Relaxed surfaces of Zr2Si2SeSb (P4/nmm)

Miller indices refer to the conventional cell with roughly a = 3.7 Å, c = 17.1 Å. A slab's termination, or an adsorbate's site, needn't be the most stable one. Unless it was free, the lattice is the bulk crystal's, which may come from another functional.

A (001) slab (2 Sb, 2 Se, 4 Si and 4 Zr atoms), relaxed in r2SCAN:
12
Lattice="3.6959 0 0 0 3.6959 0 0 0 30.0049" pbc="T T F"
Se 0.924 0.924 7.432
Zr 2.772 2.772 8.49
Si 2.772 0.924 10.649
Si 0.924 2.772 10.649
Zr 0.924 0.924 12.748
Sb 2.772 2.772 14.068
Sb 0.924 0.924 15.937
Zr 2.772 2.772 17.257
Si 2.772 0.924 19.356
Si 0.924 2.772 19.356
Zr 0.924 0.924 21.515
Se 2.772 2.772 22.573

A (110) slab (8 Sb, 8 Se, 16 Si and 16 Zr atoms), relaxed in r2SCAN:
48
Lattice="5.2267 0 0 0 17.0693 0 0 0 25.4535" pbc="T T F"
Si 2.503 4.554 8.303
Sb 2.503 7.174 8.304
Sb 5.116 9.895 8.304
Si 5.117 12.515 8.303
Se 5.116 1.103 8.608
Se 2.503 15.966 8.608
Zr 5.116 6.037 8.922
Zr 2.503 11.032 8.922
Zr 2.502 1.898 9.007
Zr 5.116 15.171 9.007
Si 1.138 4.065 10.27
Si 3.868 4.065 10.27
Si 1.254 13.004 10.27
Si 3.751 13.004 10.27
Sb 5.116 7.605 11.289
Sb 2.503 9.464 11.289
Zr 5.116 1.946 11.429
Zr 2.503 6.253 11.383
Zr 5.116 10.816 11.383
Zr 2.503 15.123 11.429
Se 2.503 0.967 11.453
Se 5.116 16.102 11.453
Si 1.196 4.159 12.727
Si 3.809 4.159 12.727
Si 1.196 12.911 12.727
Si 3.809 12.911 12.727
Se 5.116 0.967 14.001
Zr 2.503 1.946 14.024
Zr 5.116 15.123 14.024
Se 2.503 16.102 14.001
Zr 5.116 6.253 14.071
Zr 2.503 10.816 14.071
Sb 2.503 7.605 14.165
Sb 5.116 9.464 14.165
Si 1.254 4.065 15.184
Si 3.751 4.065 15.184
Si 1.138 13.004 15.184
Si 3.868 13.004 15.184
Zr 5.116 1.898 16.447
Zr 2.502 15.171 16.447
Zr 2.503 6.037 16.531
Zr 5.116 11.032 16.531
Se 2.503 1.103 16.846
Se 5.116 15.966 16.846
Sb 5.116 7.174 17.149
Sb 2.503 9.895 17.149
Si 5.117 4.554 17.15
Si 2.503 12.515 17.15

A (102) slab (8 Sb, 8 Se, 16 Si and 16 Zr atoms), relaxed in r2SCAN:
48
Lattice="3.6959 0 0 0 18.601 0 0 0 27.6907" pbc="T T F"
Sb 0.924 5.298 7.333
Se 0.924 14.548 7.521
Si 0.924 10.812 8.027
Si 0.924 0.971 8.065
Zr 2.772 3.122 8.6
Zr 0.924 8.196 8.655
Zr 2.772 12.953 8.822
Zr 0.924 17.001 8.984
Si 2.772 10.118 9.524
Si 2.772 0.474 9.615
Sb 2.772 6.125 9.643
Se 2.772 15.49 10.233
Sb 0.924 3.589 10.813
Se 0.924 12.921 10.913
Si 0.924 9.249 11.236
Si 0.924 18.374 11.455
Zr 0.924 6.569 12.002
Zr 2.772 11.24 12.129
Zr 2.772 1.742 12.169
Zr 0.924 15.696 12.286
Si 2.772 8.498 12.852
Si 2.772 17.711 13.123
Sb 2.772 4.663 13.284
Se 2.772 14.059 13.509
Se 0.924 11.393 14.182
Sb 0.924 2.188 14.406
Si 0.924 7.741 14.567
Si 0.924 16.955 14.839
Zr 2.772 9.757 15.405
Zr 0.924 5.11 15.521
Zr 0.924 14.213 15.562
Zr 2.772 0.282 15.688
Si 2.772 7.079 16.236
Si 2.772 16.204 16.455
Se 2.772 12.531 16.778
Sb 2.772 3.263 16.878
Se 0.924 9.963 17.458
Sb 0.924 0.726 18.048
Si 0.924 6.378 18.076
Si 0.924 15.335 18.167
Zr 2.772 8.452 18.707
Zr 0.924 12.499 18.869
Zr 2.772 17.257 19.035
Zr 0.924 3.73 19.091
Si 2.772 5.881 19.626
Si 2.772 14.641 19.664
Se 2.772 10.905 20.17
Sb 2.772 1.553 20.358

A (112) slab (10 Sb, 10 Se, 20 Si and 20 Zr atoms), relaxed in r2SCAN:
60
Lattice="5.2267 0 0 0 17.8516 0 0 0 27.546" pbc="T T F"
Sb 2.613 9.086 7.447
Se 0 0.164 7.727
Zr 2.613 0.859 8.341
Si 2.613 11.558 8.291
Zr 0 10.12 8.398
Si 2.613 3.556 8.555
Sb 2.613 6.098 9.039
Zr 0 4.745 9.402
Se 0 14.8 9.562
Zr 2.613 13.939 9.697
Si 1.223 2.387 10.175
Si 4.003 2.387 10.175
Sb 0 7.92 10.172
Se 2.613 16.849 10.224
Si 1.251 11.575 10.314
Si 3.976 11.575 10.314
Zr 2.613 9.227 10.609
Zr 0 17.822 10.567
Zr 2.613 4.129 11.82
Zr 0 13.289 12.019
Sb 0 5.333 12.174
Se 2.613 14.2 12.309
Si 1.313 1.718 12.526
Si 3.914 1.718 12.526
Si 1.322 10.763 12.619
Si 3.905 10.763 12.619
Sb 2.613 7.112 12.736
Se 0 16.146 12.766
Zr 2.613 17.132 13.071
Zr 0 8.366 13.152
Zr 0 3.364 14.394
Zr 2.613 12.45 14.475
Sb 2.613 4.618 14.81
Se 0 13.436 14.78
Si 1.322 0.967 14.927
Si 3.905 0.967 14.927
Si 1.313 10.012 15.02
Si 3.914 10.012 15.02
Se 2.613 15.382 15.237
Sb 0 6.398 15.372
Zr 0 16.292 15.527
Zr 2.613 7.601 15.726
Zr 2.613 2.503 16.937
Zr 0 11.76 16.979
Si 1.251 0.156 17.232
Si 3.976 0.156 17.232
Se 2.613 12.732 17.322
Sb 0 3.81 17.374
Si 1.223 9.344 17.371
Si 4.003 9.344 17.371
Zr 2.613 15.642 17.849
Se 0 14.782 17.984
Zr 0 6.985 18.144
Sb 2.613 5.633 18.507
Si 2.613 8.174 18.991
Zr 0 1.61 19.148
Zr 2.613 10.871 19.205
Si 2.613 0.173 19.255
Se 0 11.566 19.819
Sb 2.613 2.645 20.1

A (111) slab (8 Sb, 8 Se, 16 Si and 16 Zr atoms), relaxed in r2SCAN:
48
Lattice="5.2267 0 0 2.6134 17.2682 0 0 0 25.0491" pbc="T T F"
Sb 5.227 11.4 6.845
Zr 2.613 10.603 7.736
Sb 5.227 5.625 8.226
Si 1.371 3.295 8.313
Si 3.855 3.295 8.313
Se 2.613 15.235 8.314
Zr 5.227 14.363 8.559
Se 2.613 0.072 8.693
Zr 5.227 1.007 9.048
Sb 2.613 8.4 9.543
Si 3.926 12.122 9.481
Si 6.528 12.122 9.481
Zr 2.613 5.243 9.837
Zr 5.227 9.781 10.155
Si 1.273 2.974 10.72
Si 3.954 2.974 10.72
Zr 2.613 14.009 10.995
Se 5.227 14.934 11.129
Se 2.613 16.911 11.375
Zr 2.613 0.598 11.512
Si 3.945 11.602 11.859
Si 6.509 11.602 11.859
Zr 5.227 4.834 12.444
Sb 2.613 6.153 12.548
Sb 5.227 7.951 12.501
Zr 2.613 9.27 12.605
Si 1.331 2.502 13.191
Si 3.895 2.502 13.191
Zr 5.227 13.506 13.537
Se 2.613 14.461 13.674
Se 5.227 16.439 13.92
Zr 5.227 0.095 14.054
Si 3.887 11.13 14.329
Si 6.567 11.13 14.329
Zr 2.613 4.323 14.894
Zr 5.227 8.861 15.212
Sb 5.227 5.704 15.506
Si 1.312 1.982 15.568
Si 3.914 1.982 15.568
Zr 2.613 13.097 16.001
Se 5.227 14.032 16.356
Zr 5.227 17.01 16.49
Si 3.985 10.809 16.737
Si 6.469 10.809 16.737
Se 2.613 16.138 16.735
Sb 2.613 8.479 16.823
Zr 5.227 3.501 17.314
Sb 2.613 2.704 18.204

A (112) slab (10 Sb, 10 Se, 20 Si and 20 Zr atoms), relaxed in r2SCAN:
60
Lattice="5.2267 0 0 0 17.8516 0 0 0 26.3139" pbc="T T F"
Zr 0 4.697 7.612
Sb 2.613 6.065 7.591
Se 0 14.843 7.675
Sb 0 8.938 7.832
Zr 2.613 13.999 7.923
Si 1.26 2.33 8.296
Si 3.967 2.33 8.296
Si 1.252 11.604 8.361
Si 3.975 11.604 8.361
Se 2.613 16.888 8.364
Zr 2.613 9.204 8.822
Zr 0 17.761 8.828
Zr 2.613 4.098 9.962
Zr 0 13.268 10.176
Sb 0 5.38 10.355
Se 2.613 14.225 10.482
Si 1.291 1.683 10.677
Si 3.936 1.683 10.677
Si 1.344 10.823 10.716
Si 3.882 10.823 10.716
Sb 2.613 7.136 10.81
Se 0 16.145 10.952
Zr 0 8.422 11.178
Zr 2.613 17.086 11.225
Zr 0 3.366 12.538
Zr 2.613 12.475 12.62
Sb 2.613 4.527 12.916
Se 0 13.425 12.883
Si 1.326 0.956 13.156
Si 3.901 0.956 13.156
Si 1.288 10.01 13.158
Si 3.939 10.01 13.158
Sb 0 6.438 13.398
Se 2.613 15.391 13.431
Zr 0 16.341 13.694
Zr 2.613 7.6 13.776
Zr 2.613 2.543 15.136
Zr 0 11.731 15.089
Se 2.613 12.671 15.361
Sb 0 3.829 15.504
Si 1.269 0.142 15.598
Si 3.958 0.142 15.598
Si 1.323 9.282 15.637
Si 3.904 9.282 15.637
Se 0 14.592 15.832
Sb 2.613 5.585 15.959
Zr 2.613 15.548 16.138
Zr 0 6.867 16.352
Zr 0 1.761 17.492
Zr 2.613 11.056 17.486
Se 0 11.929 17.95
Si 1.354 8.635 18.018
Si 3.873 8.635 18.018
Si 1.361 17.213 17.953
Si 3.865 17.213 17.953
Zr 0 14.818 18.391
Sb 2.613 2.027 18.482
Se 2.613 13.974 18.639
Sb 0 4.9 18.723
Zr 2.613 6.268 18.701

A (101) slab (6 Sb, 6 Se, 12 Si and 12 Zr atoms), relaxed in r2SCAN:
36
Lattice="3.6959 0 0 0 17.4648 0 0 0 25.8739" pbc="T T F"
Si 0.924 3.189 7.783
Zr 2.772 5.233 7.97
Se 0.924 15.662 8.119
Sb 2.772 8.265 8.259
Zr 0.924 0.8 9.138
Si 2.772 2.97 9.417
Si 0.924 12.087 9.354
Zr 2.772 14.311 9.705
Sb 0.924 6.386 9.872
Zr 0.924 9.547 10.431
Se 2.772 17.077 10.658
Si 2.772 11.662 10.935
Si 0.924 2.678 11.313
Zr 2.772 4.754 11.635
Se 0.924 14.717 11.741
Sb 2.772 7.914 12.144
Zr 0.924 0.217 12.628
Si 0.924 11.2 12.8
Si 2.772 2.354 13.074
Zr 2.772 13.338 13.246
Sb 0.924 5.641 13.73
Se 2.772 16.302 14.133
Zr 0.924 8.8 14.239
Si 2.772 10.876 14.561
Si 0.924 1.893 14.939
Se 0.924 13.943 15.216
Zr 2.772 4.007 15.443
Sb 2.772 7.168 16.002
Zr 0.924 16.708 16.169
Si 2.772 1.467 16.52
Si 0.924 10.584 16.457
Zr 2.772 12.754 16.736
Sb 0.924 5.289 17.615
Se 2.772 15.357 17.754
Zr 0.924 8.321 17.904
Si 2.772 10.365 18.091

A (213) slab (14 Sb, 14 Se, 28 Si and 28 Zr atoms), relaxed in r2SCAN:
84
Lattice="8.2642 0 0 -1.6528 17.7749 0 0 0 26.0612" pbc="T T F"
Se 6.264 2.623 7.505
Si 4.556 5.979 7.64
Sb 5.537 8.64 7.639
Zr 2.851 7.971 7.795
Sb -0.484 11.705 8.225
Zr 0.267 3.733 8.413
Si 6.947 6.138 8.462
Si 6.204 15.519 8.478
Zr 6.376 0.029 8.692
Sb 4.921 13.167 8.677
Zr 1.904 13.352 8.898
Se 0.54 0.927 8.963
Se 2.855 3.179 9.005
Si 1.139 6.33 9.049
Si 0.329 15.555 9.225
Zr -0.427 8.676 9.315
Sb 2.061 10.278 9.362
Zr 5.339 4.272 9.689
Si 2.911 15.847 9.833
Si 3.664 6.558 9.886
Zr 2.862 0.299 10.179
Se 5.352 1.464 10.614
Zr -1.23 13.713 10.56
Si 6.182 6.866 10.695
Zr 4.512 9.088 10.71
Si 5.41 16.034 10.735
Se 7.805 3.582 10.864
Sb 6.913 10.682 11.221
Zr 2.046 4.753 11.268
Si 0.383 7.104 11.436
Si -0.375 16.195 11.548
Sb 1.293 12.706 11.581
Zr 7.884 0.746 11.689
Zr 3.771 14.17 11.94
Se 2.079 1.911 12.172
Si 2.858 7.354 12.193
Se 4.536 4.089 12.302
Zr 1.191 9.639 12.328
Si 2.082 16.403 12.273
Sb 3.719 11.108 12.737
Zr 6.994 5.284 12.849
Si 5.35 7.602 12.979
Si 4.567 16.628 13.082
Zr 4.576 1.171 13.213
Sb 6.198 13.122 13.324
Zr 0.461 14.591 13.733
Se 7.034 2.366 13.759
Si -0.429 7.827 13.788
Se 1.226 4.544 13.889
Si -1.205 16.876 13.868
Zr 6.146 10.06 14.121
Zr 3.686 5.709 14.372
Si 2.028 8.035 14.513
Sb 0.36 11.524 14.48
Si 1.27 17.126 14.625
Zr 1.259 1.702 14.793
Sb 3.004 13.548 14.84
Se 3.765 2.873 15.197
Si 4.507 8.196 15.326
Se 6.218 4.991 15.448
Zr 5.405 15.142 15.351
Si 3.735 17.364 15.366
Zr 2.882 10.517 15.501
Zr 0.444 6.156 15.882
Si 7.006 8.383 16.228
Si 6.253 17.672 16.176
Zr 6.231 2.184 16.372
Sb -0.408 13.952 16.699
Zr 2.08 15.554 16.746
Si 1.324 8.675 16.837
Si 2.167 0.125 17.012
Se 0.45 3.276 17.056
Se 2.766 5.529 17.098
Zr -0.251 10.878 17.164
Zr 5.194 6.426 17.369
Sb 4.996 11.063 17.384
Si 4.623 0.317 17.599
Zr 3.039 2.722 17.649
Si 3.713 8.711 17.583
Sb 2.137 12.525 17.837
Zr -1.198 16.259 18.267
Si 7.014 0.476 18.422
Sb 4.38 15.59 18.422
Se 5.306 3.833 18.556

A (113) slab (10 Sb, 10 Se, 20 Si and 20 Zr atoms), relaxed in r2SCAN:
60
Lattice="5.2267 0 0 2.6134 18.7837 0 0 0 26.1729" pbc="T T F"
Sb 2.613 7.066 7.127
Se 2.613 12.92 7.723
Zr 5.227 12.048 7.849
Si 1.347 9.619 7.964
Si 3.879 9.619 7.964
Zr 5.227 7.218 8.162
Zr 5.227 1.725 8.681
Se 5.227 14.832 8.695
Sb 2.613 2.858 8.79
Si 3.886 18.081 9.086
Si 6.568 18.081 9.086
Zr 2.613 15.621 9.276
Sb 5.227 4.773 9.682
Zr 2.613 11.005 9.983
Si 1.278 8.505 10.204
Si 3.949 8.505 10.204
Zr 2.613 6.043 10.271
Se 5.227 11.902 10.417
Zr 2.613 0.803 11
Se 2.613 13.725 11.149
Si 3.896 17.114 11.362
Si 6.557 17.114 11.362
Sb 5.227 1.938 11.518
Zr 5.227 14.619 11.555
Sb 2.613 3.708 12.161
Zr 5.227 9.87 12.295
Si 1.333 7.341 12.461
Si 3.894 7.341 12.461
Zr 5.227 4.881 12.687
Se 2.613 10.763 12.68
Se 5.227 12.624 13.493
Zr 2.613 18.506 13.486
Si 3.946 16.046 13.712
Si 6.507 16.046 13.712
Zr 2.613 13.517 13.878
Sb 2.613 0.895 14.012
Zr 2.613 8.769 14.618
Sb 5.227 2.665 14.655
Si 1.283 6.273 14.811
Si 3.944 6.273 14.811
Se 5.227 9.662 15.024
Zr 2.613 3.8 15.173
Se 2.613 11.485 15.756
Zr 5.227 17.344 15.902
Si 3.891 14.882 15.969
Si 6.562 14.882 15.969
Zr 5.227 12.383 16.19
Sb 2.613 18.614 16.491
Zr 5.227 7.767 16.897
Si 1.273 5.306 17.087
Si 3.954 5.306 17.087
Sb 2.613 1.746 17.383
Zr 5.227 2.879 17.492
Se 2.613 8.556 17.478
Zr 2.613 16.169 18.011
Si 3.961 13.768 18.209
Si 6.493 13.768 18.209
Zr 2.613 11.339 18.324
Se 5.227 10.468 18.45
Sb 5.227 16.321 19.045

A (212) slab (14 Sb, 14 Se, 28 Si and 28 Zr atoms), relaxed in r2SCAN:
84
Lattice="8.2642 0 0 1.6528 17.3864 0 0 0 25.94" pbc="T T F"
Sb 6.442 10.217 7.178
Se 1.303 1.867 7.422
Si 8.078 5.44 7.925
Si 4.472 14.235 7.878
Sb 3.127 11.828 7.999
Zr 8.503 12.076 8.087
Zr 6.213 7.33 8.167
Zr 3.057 16.52 8.339
Zr 3.577 2.85 8.427
Sb 8.689 8.826 8.5
Si 6.955 14.246 8.638
Si 2.091 5.199 8.679
Se 5.488 17.375 8.691
Se 6.173 2.248 8.957
Si 4.515 5.418 9.286
Si 9.496 14.467 9.286
Zr 5.405 12.211 9.633
Zr 0.385 3.29 9.738
Zr 2.829 7.615 9.751
Zr 7.814 16.658 9.844
Si 7.022 5.599 10.148
Sb 5.246 9.133 10.194
Si 3.738 14.542 10.185
Se 0.39 0.383 10.393
Sb 7.913 11.057 10.649
Se 2.857 2.463 10.857
Si 1.206 5.759 10.991
Si 6.207 14.622 10.98
Zr 2.088 12.553 11.227
Zr 5.372 3.612 11.348
Zr 7.775 8.022 11.341
Zr 4.567 16.929 11.385
Si 8.689 14.768 11.743
Si 3.701 5.923 11.759
Sb 2.041 9.436 11.917
Se 5.382 0.657 11.998
Se 7.847 2.831 12.323
Sb 4.56 11.443 12.314
Si 6.162 6.084 12.556
Si 2.889 14.906 12.58
Zr 9.533 17.193 12.946
Zr 2.037 3.964 12.994
Zr 4.528 8.32 12.988
Zr 7.041 12.838 12.952
Si 8.681 6.252 13.36
Si 5.407 15.073 13.384
Se 2.07 0.94 13.617
Sb 7.01 9.714 13.626
Se 4.535 3.114 13.942
Sb 1.264 11.721 14.023
Si 2.881 6.389 14.197
Si 7.869 15.234 14.181
Zr 4.545 0.159 14.592
Zr 7.003 4.228 14.555
Zr 3.795 13.135 14.599
Zr 1.218 8.604 14.713
Si 2.099 15.398 14.949
Si 5.363 6.536 14.96
Se 7.06 1.308 15.083
Sb 3.657 10.1 15.291
Se 1.263 3.388 15.546
Sb 6.324 12.025 15.746
Si 7.832 6.615 15.755
Si 4.548 15.558 15.792
Zr 3.756 4.5 16.096
Zr 1.268 0.481 16.202
Zr 8.741 13.543 16.189
Zr 6.165 8.946 16.307
Si 2.074 6.691 16.654
Si 7.055 15.739 16.654
Se 3.744 1.523 16.983
Se 6.081 3.783 17.249
Si 4.615 6.912 17.302
Si 9.479 15.958 17.261
Sb 2.881 12.332 17.44
Zr 6.34 0.921 17.513
Zr 8.513 4.638 17.601
Zr 5.357 13.827 17.773
Zr 3.067 9.081 17.853
Sb 8.443 9.33 17.941
Si 3.492 15.717 18.015
Si 7.098 6.922 18.062
Se 0.35 1.904 18.518
Sb 5.128 10.941 18.762

A (214) slab (14 Sb, 14 Se, 28 Si and 28 Zr atoms), relaxed in r2SCAN:
84
Lattice="8.2642 0 0 3.3057 18.3049 0 0 0 25.7639" pbc="T T F"
Sb 4.83 12.65 7.393
Se 2.946 3.712 7.47
Si 3.843 7.263 8.009
Zr 6.906 14.574 7.951
Si 5.481 16.922 8.042
Zr 5.223 4.857 8.262
Sb 7.063 10.901 8.521
Zr 4.468 9.817 8.617
Sb 9.517 13.616 8.731
Zr 3.022 1.097 8.809
Si 6.13 7.587 8.823
Se 7.837 4.409 8.852
Si 7.76 17.08 8.873
Se 5.49 2.114 9.03
Si 8.603 7.884 9.436
Zr 3.755 15.023 9.361
Zr 2.047 5.519 9.459
Si 10.366 17.336 9.612
Si 2.855 8.179 10.131
Zr 9.442 10.473 10.102
Si 4.569 17.598 10.235
Zr 7.825 1.592 10.299
Sb 3.664 12.014 10.303
Se 2.045 2.793 10.609
Sb 6.174 14.053 10.626
Se 4.492 4.93 10.719
Si 5.303 8.501 10.942
Zr 8.694 15.541 10.942
Zr 7.022 6.136 11.012
Si 7.039 17.868 11.07
Si 7.844 8.788 11.646
Zr 6.2 11.079 11.569
Zr 4.573 2.17 11.738
Si 9.531 18.115 11.815
Sb 8.68 12.624 11.932
Se 7.037 3.383 12.146
Se 1.242 5.58 12.083
Sb 2.927 14.73 12.188
Si 2.025 9.123 12.418
Zr 3.676 6.82 12.521
Si 0.415 0.118 12.572
Zr 5.402 16.167 12.568
Zr 1.283 2.732 13.242
Si 4.543 9.434 13.191
Zr 2.863 11.689 13.195
Si 2.933 0.428 13.346
Se 6.186 6.169 13.618
Sb 5.337 13.126 13.575
Se 3.716 3.971 13.681
Sb 7.848 15.232 13.832
Si 6.998 9.742 13.949
Zr 8.65 7.381 14.026
Si 5.379 0.763 14.118
Zr 10.328 16.777 14.194
Si 9.489 9.989 14.694
Si 7.919 1.05 14.822
Zr 6.201 3.416 14.752
Zr 7.835 12.316 14.822
Se 8.731 4.622 15.045
Sb 10.354 13.803 15.138
Se 2.913 6.758 15.155
Zr 5.398 7.96 15.465
Si 3.695 10.259 15.529
Sb 4.6 15.843 15.461
Si 2.103 1.372 15.633
Zr 7.087 17.383 15.661
Si 6.163 10.52 16.152
Si 4.62 1.668 16.328
Zr 2.912 4.033 16.305
Zr 4.51 12.833 16.403
Se 7.732 7.437 16.734
Si 7.093 1.964 16.941
Se 5.386 5.142 16.912
Si 8.768 10.777 16.891
Zr 1.936 8.455 16.955
Sb 7.011 14.24 17.033
Zr 3.796 18.04 17.146
Sb 9.465 16.955 17.243
Zr 8 4.694 17.502
Si 2.783 10.935 17.721
Si 1.115 2.289 17.755
Zr 9.623 13.283 17.812
Se 2.012 5.839 18.294
Sb 3.434 15.206 18.371
